Relaxed structures: P63/mmc MoTe2(0001) on P6322 BaAl2O4(0001)

7 cells of MoTe2(0001) on 3 of BaAl2O4(0001), with [1-540] along [1-100]; the film is strained by −4.3% and −4.3% in the plane and +3.6% along its normal. The learned potential PET-MAD placed the film on the substrate, for up to three pairs of terminations. DFT then relaxed up to 6 Å on each side of the interface, with the rest of the substrate held and the rest of the film rigid, and the same atoms of each slab alone.

The interface (30 Al, 15 Ba, 28 Mo, 60 O and 56 Te atoms), relaxed in r2SCAN+rVV10:
189
Lattice="0 8.9779 0 -7.7751 -4.489 0 0 0 64" pbc="T T F"
O -7.767 1.495 7.585
O -2.584 1.495 7.585
O -5.176 5.984 7.585
Ba -5.188 -0.001 7.844
Ba -0.005 -0.001 7.844
Ba -2.596 4.488 7.844
Al -5.183 -2.992 9.315
Al -2.592 1.497 9.315
Al 0 5.986 9.315
O -6.861 -2.911 9.891
O -4.279 -1.579 9.897
O -7.008 0.008 9.9
O -1.825 0.008 9.9
O -4.269 1.578 9.891
O -6.871 2.909 9.897
O -1.687 2.909 9.897
O -4.417 4.497 9.9
O -1.678 6.066 9.891
Al -2.593 -1.496 10.374
Al -5.184 2.993 10.374
Al -0.001 2.993 10.374
Ba -5.184 0.001 12.114
Ba -0.001 0.001 12.114
O -5.183 2.989 12.115
O 0 2.989 12.115
Ba -2.592 4.49 12.114
O -2.591 7.478 12.115
Al -2.592 -1.496 13.856
Al -5.183 2.993 13.856
Al 0 2.993 13.856
O -6.095 -1.579 14.333
O -3.361 0 14.333
O -6.095 1.579 14.333
O -0.911 1.579 14.333
O -3.503 2.91 14.333
O -5.952 4.489 14.333
O -0.769 4.489 14.333
O -3.503 6.068 14.333
O -0.911 7.399 14.333
Al -5.183 -2.993 14.81
Al -2.592 1.496 14.81
Al 0 5.985 14.81
O -5.183 -2.993 16.55
Ba -5.183 0 16.55
Ba 0 0 16.55
O -2.592 1.496 16.55
Ba -2.592 4.489 16.55
O 0 5.985 16.55
Al -5.183 -2.993 18.289
Al -2.592 1.496 18.289
Al 0 5.985 18.289
O -6.864 -2.91 18.766
O -4.272 -1.579 18.766
O -7.006 0 18.766
O -1.823 0 18.766
O -4.272 1.579 18.766
O -6.864 2.91 18.766
O -1.68 2.91 18.766
O -4.415 4.489 18.766
O -1.68 6.068 18.766
Al -2.592 -1.496 19.244
Al -5.183 2.993 19.244
Al 0 2.993 19.244
O -2.592 -1.496 20.983
Ba -5.183 0 20.983
Ba 0 0 20.983
O -5.183 2.993 20.983
O 0 2.993 20.983
Ba -2.592 4.489 20.983
Al -2.592 -1.496 22.722
Al -5.183 2.993 22.722
Al 0 2.993 22.722
O -6.095 -1.579 23.2
O -3.361 0 23.2
O -6.095 1.579 23.2
O -0.911 1.579 23.2
O -3.503 2.91 23.2
O -5.952 4.489 23.2
O -0.769 4.489 23.2
O -3.503 6.068 23.2
O -0.911 7.399 23.2
Al -5.183 -2.993 23.652
Al -2.591 1.496 23.687
Al 0 5.985 23.688
Ba -5.188 0.002 25.416
O -2.591 1.497 25.434
Ba -7.771 4.484 25.415
Ba -2.587 4.493 25.415
O -5.184 5.981 25.373
O 0.001 5.986 25.439
Al -5.181 5.985 27.097
Al -7.773 1.497 27.196
Al -2.589 1.497 27.187
O -6.861 -2.913 27.514
O -4.271 -1.577 27.509
O -4.41 4.49 27.513
O -7.04 -0.016 27.646
O -1.853 -0.006 27.65
O -6.827 2.886 27.648
O -4.258 1.609 27.651
O -1.656 2.886 27.651
O -1.673 6.108 27.65
Al -7.759 -1.528 27.882
Al -2.624 -1.491 27.882
Al -5.159 3.019 27.882
Te -7.053 -2.314 30.809
Te -3.649 -1.69 30.81
Te -5.916 0.86 30.793
Te -2.579 1.504 30.802
Te -4.81 4.027 30.809
Te -1.469 4.714 30.792
Te -0.353 7.915 30.792
Mo -5.171 -2.984 32.617
Mo -7.396 -0.398 32.663
Mo -4.063 0.234 32.652
Mo -0.735 0.857 32.652
Mo -6.297 2.774 32.663
Mo -2.938 3.426 32.652
Mo -1.816 6.628 32.662
Te -7.014 -2.345 34.488
Te -3.694 -1.71 34.486
Te -5.908 0.862 34.521
Te -2.579 1.504 34.51
Te -4.804 4.076 34.488
Te -1.471 4.707 34.521
Te -0.358 7.92 34.521
Te -5.177 -2.982 38.046
Te -7.399 -0.417 38.046
Te -4.066 0.224 38.046
Te -0.734 0.866 38.046
Te -6.288 2.789 38.046
Te -2.956 3.431 38.046
Te -1.845 6.637 38.046
Mo -7.028 -2.34 39.9
Mo -3.696 -1.699 39.9
Mo -5.917 0.866 39.9
Mo -2.585 1.508 39.9
Mo -4.807 4.073 39.9
Mo -1.474 4.714 39.9
Mo -0.364 7.921 39.9
Te -5.176 -2.98 41.755
Te -7.398 -0.415 41.755
Te -4.066 0.226 41.755
Te -0.734 0.868 41.755
Te -6.287 2.792 41.755
Te -2.955 3.433 41.755
Te -1.844 6.639 41.755
Te -7.023 -2.336 45.432
Te -3.691 -1.695 45.432
Te -5.912 0.87 45.432
Te -2.58 1.511 45.432
Te -4.801 4.077 45.432
Te -1.469 4.718 45.432
Te -0.358 7.924 45.432
Mo -5.17 -2.977 47.286
Mo -7.392 -0.412 47.286
Mo -4.06 0.23 47.286
Mo -0.728 0.871 47.286
Mo -6.281 2.795 47.286
Mo -2.949 3.436 47.286
Mo -1.838 6.642 47.286
Te -7.022 -2.333 49.14
Te -3.689 -1.692 49.14
Te -5.911 0.873 49.14
Te -2.579 1.514 49.14
Te -4.8 4.079 49.14
Te -1.468 4.721 49.14
Te -0.357 7.927 49.14
Te -5.166 -2.973 52.697
Te -7.387 -0.407 52.697
Te -4.055 0.234 52.697
Te -0.723 0.875 52.697
Te -6.276 2.799 52.697
Te -2.944 3.44 52.697
Te -1.833 6.647 52.697
Mo -7.017 -2.33 54.55
Mo -3.684 -1.689 54.55
Mo -5.906 0.876 54.55
Mo -2.574 1.517 54.55
Mo -4.795 4.082 54.55
Mo -1.463 4.724 54.55
Mo -0.352 7.93 54.55
Te -5.168 -2.972 56.398
Te -7.389 -0.407 56.398
Te -4.057 0.235 56.398
Te -0.725 0.876 56.398
Te -6.279 2.8 56.398
Te -2.946 3.441 56.398
Te -1.836 6.647 56.398

The strained slab of P63/mmc MoTe2(0001) alone (28 Mo and 56 Te atoms), relaxed in r2SCAN+rVV10:
84
Lattice="0 8.9779 0 -7.7751 -4.489 0 0 0 40.32" pbc="T T F"
Te -7.008 -2.335 7.352
Te -3.676 -1.694 7.352
Te -5.897 0.871 7.352
Te -2.566 1.512 7.352
Te -4.787 4.078 7.352
Te -1.455 4.719 7.352
Te -0.344 7.926 7.352
Mo -5.158 -2.976 9.2
Mo -7.379 -0.411 9.2
Mo -4.047 0.23 9.201
Mo -0.715 0.872 9.2
Mo -6.269 2.796 9.2
Mo -2.937 3.437 9.201
Mo -1.826 6.643 9.2
Te -7.009 -2.336 11.054
Te -3.677 -1.695 11.054
Te -5.899 0.87 11.054
Te -2.566 1.512 11.054
Te -4.788 4.077 11.054
Te -1.456 4.718 11.054
Te -0.345 7.925 11.054
Te -5.162 -2.98 14.616
Te -7.384 -0.415 14.616
Te -4.052 0.226 14.616
Te -0.72 0.867 14.616
Te -6.273 2.791 14.616
Te -2.941 3.433 14.616
Te -1.83 6.639 14.616
Mo -7.013 -2.338 16.47
Mo -3.681 -1.697 16.47
Mo -5.903 0.868 16.47
Mo -2.571 1.51 16.47
Mo -4.792 4.075 16.47
Mo -1.46 4.716 16.47
Mo -0.349 7.922 16.47
Te -5.162 -2.978 18.325
Te -7.383 -0.413 18.325
Te -4.051 0.228 18.325
Te -0.719 0.87 18.325
Te -6.272 2.793 18.325
Te -2.94 3.435 18.325
Te -1.83 6.641 18.325
Te -7.008 -2.334 22.002
Te -3.676 -1.693 22.002
Te -5.897 0.872 22.002
Te -2.565 1.513 22.002
Te -4.787 4.078 22.002
Te -1.454 4.719 22.002
Te -0.344 7.926 22.002
Mo -5.156 -2.975 23.856
Mo -7.377 -0.41 23.856
Mo -4.045 0.231 23.856
Mo -0.713 0.873 23.856
Mo -6.266 2.796 23.856
Mo -2.934 3.438 23.856
Mo -1.823 6.644 23.856
Te -7.007 -2.332 25.71
Te -3.675 -1.69 25.71
Te -5.896 0.875 25.71
Te -2.564 1.516 25.71
Te -4.785 4.081 25.71
Te -1.453 4.722 25.71
Te -0.343 7.929 25.71
Te -5.151 -2.971 29.267
Te -7.372 -0.406 29.267
Te -4.04 0.236 29.267
Te -0.708 0.877 29.267
Te -6.262 2.801 29.267
Te -2.929 3.442 29.267
Te -1.819 6.649 29.267
Mo -7.002 -2.328 31.12
Mo -3.67 -1.687 31.12
Mo -5.891 0.878 31.12
Mo -2.559 1.519 31.12
Mo -4.78 4.084 31.12
Mo -1.448 4.726 31.12
Mo -0.338 7.932 31.12
Te -5.153 -2.97 32.968
Te -7.375 -0.405 32.968
Te -4.043 0.236 32.968
Te -0.71 0.878 32.968
Te -6.264 2.802 32.968
Te -2.932 3.443 32.968
Te -1.821 6.649 32.968

The interface (30 Al, 15 Ba, 28 Mo, 60 O and 56 Te atoms), relaxed in r2SCAN+rVV10:
189
Lattice="0 8.9779 0 -7.7751 -4.489 0 0 0 64" pbc="T T F"
Al -5.19 -2.994 7.492
Al -2.599 1.495 7.492
Al -0.007 5.984 7.492
O -6.856 -2.897 7.703
O -4.275 -1.601 7.723
O -7.033 0.004 7.71
O -1.85 0.004 7.71
O -4.264 1.592 7.703
O -6.867 2.888 7.723
O -1.684 2.888 7.723
O -4.442 4.493 7.71
O -1.673 6.081 7.703
Al -2.597 -1.498 8.143
Al -5.188 2.991 8.143
Al -0.005 2.991 8.143
O -7.771 -1.499 9.893
Ba -5.188 -0.001 9.877
Ba -0.004 -0.001 9.877
O -5.179 2.99 9.893
Ba -2.596 4.488 9.877
O -2.587 7.479 9.893
Al -2.592 -1.496 11.631
Al -5.183 2.993 11.631
Al 0 2.993 11.631
O -6.095 -1.579 12.109
O -3.361 0 12.109
O -6.095 1.579 12.109
O -0.911 1.579 12.109
O -3.503 2.91 12.109
O -5.952 4.489 12.109
O -0.769 4.489 12.109
O -3.503 6.068 12.109
O -0.911 7.399 12.109
Al -5.183 -2.993 12.586
Al -2.592 1.496 12.586
Al 0 5.985 12.586
O -5.183 -2.993 14.325
Ba -5.183 0 14.325
Ba 0 0 14.325
O -2.592 1.496 14.325
Ba -2.592 4.489 14.325
O 0 5.985 14.325
Al -5.183 -2.993 16.065
Al -2.592 1.496 16.065
Al 0 5.985 16.065
O -6.864 -2.91 16.542
O -4.272 -1.579 16.542
O -7.006 0 16.542
O -1.823 0 16.542
O -4.272 1.579 16.542
O -6.864 2.91 16.542
O -1.68 2.91 16.542
O -4.415 4.489 16.542
O -1.68 6.068 16.542
Al -2.592 -1.496 17.02
Al -5.183 2.993 17.02
Al 0 2.993 17.02
O -2.592 -1.496 18.759
Ba -5.183 0 18.759
Ba 0 0 18.759
O -5.183 2.993 18.759
O 0 2.993 18.759
Ba -2.592 4.489 18.759
Al -2.592 -1.496 20.498
Al -5.183 2.993 20.498
Al 0 2.993 20.498
O -6.095 -1.579 20.975
O -3.361 0 20.975
O -6.095 1.579 20.975
O -0.911 1.579 20.975
O -3.503 2.91 20.975
O -5.952 4.489 20.975
O -0.769 4.489 20.975
O -3.503 6.068 20.975
O -0.911 7.399 20.975
Al -5.183 -2.993 21.453
Al -2.592 1.496 21.453
Al 0 5.985 21.453
O -5.183 -2.991 23.226
Ba -5.176 0 23.18
Ba -0.006 0 23.17
O -2.591 1.5 23.198
Ba -2.592 4.479 23.183
O -0.007 5.981 23.164
Al -7.774 1.491 24.881
Al -2.591 1.488 24.942
Al -5.183 5.981 24.988
O -6.989 -0.014 25.315
O -6.85 2.919 25.304
O -1.693 6.049 25.324
O -1.84 -0.026 25.407
O -4.27 1.583 25.427
O -1.667 2.892 25.433
O -6.859 -2.898 25.511
O -4.269 -1.595 25.524
O -4.422 4.485 25.51
Al -7.772 -1.462 25.981
Al -5.204 2.975 25.976
Al -2.568 7.449 25.982
Ba -5.34 0.085 27.448
Ba -7.77 4.31 27.392
Ba -2.433 4.571 27.467
O -5.469 2.813 27.692
O -0.016 3.344 27.697
O -2.282 7.317 27.697
Te -6.541 -1.546 30.885
Te -3.225 -0.906 30.88
Te -5.432 1.654 30.897
Te -2.11 2.293 30.883
Te -7.66 4.22 30.944
Te -4.332 4.874 30.892
Te -0.985 5.51 30.89
Mo -6.915 0.373 32.75
Mo -0.255 1.682 32.745
Mo -5.79 3.574 32.746
Mo -2.474 4.223 32.74
Mo -1.387 7.422 32.746
Mo -4.696 -2.182 32.754
Mo -3.583 1.012 32.754
Te -6.548 -1.549 34.607
Te -3.218 -0.908 34.612
Te -5.437 1.655 34.605
Te -2.106 2.303 34.6
Te -7.661 4.223 34.585
Te -4.322 4.864 34.599
Te -0.997 5.502 34.598
Te -4.699 -2.178 38.145
Te -6.921 0.387 38.145
Te -3.589 1.028 38.145
Te -0.257 1.669 38.145
Te -5.81 3.593 38.145
Te -2.478 4.235 38.145
Te -1.367 7.441 38.145
Mo -6.55 -1.536 39.999
Mo -3.218 -0.895 39.999
Mo -5.439 1.67 39.999
Mo -2.107 2.311 39.999
Mo -7.661 4.235 39.999
Mo -4.329 4.877 39.999
Mo -0.997 5.518 39.999
Te -4.699 -2.176 41.853
Te -6.92 0.389 41.853
Te -3.588 1.03 41.853
Te -0.256 1.671 41.853
Te -5.809 3.595 41.853
Te -2.477 4.236 41.853
Te -1.367 7.443 41.853
Te -6.545 -1.533 45.531
Te -3.213 -0.891 45.531
Te -5.434 1.674 45.531
Te -2.102 2.315 45.531
Te -7.656 4.239 45.531
Te -4.324 4.88 45.531
Te -0.991 5.521 45.531
Mo -4.693 -2.173 47.385
Mo -6.914 0.392 47.385
Mo -3.582 1.033 47.385
Mo -0.25 1.674 47.385
Mo -5.803 3.598 47.385
Mo -2.471 4.24 47.385
Mo -1.36 7.446 47.385
Te -6.544 -1.53 49.239
Te -3.212 -0.889 49.239
Te -5.433 1.676 49.239
Te -2.101 2.318 49.239
Te -7.654 4.242 49.239
Te -4.322 4.883 49.239
Te -0.99 5.524 49.239
Te -4.688 -2.169 52.796
Te -6.909 0.396 52.796
Te -3.577 1.038 52.796
Te -0.245 1.679 52.796
Te -5.799 3.603 52.796
Te -2.466 4.244 52.796
Te -1.356 7.45 52.796
Mo -6.539 -1.527 54.649
Mo -3.207 -0.885 54.649
Mo -5.428 1.68 54.649
Mo -2.096 2.321 54.649
Mo -7.65 4.245 54.649
Mo -4.317 4.886 54.649
Mo -0.985 5.527 54.649
Te -4.69 -2.168 56.497
Te -6.911 0.397 56.497
Te -3.579 1.038 56.497
Te -0.247 1.68 56.497
Te -5.801 3.604 56.497
Te -2.469 4.245 56.497
Te -1.358 7.451 56.497
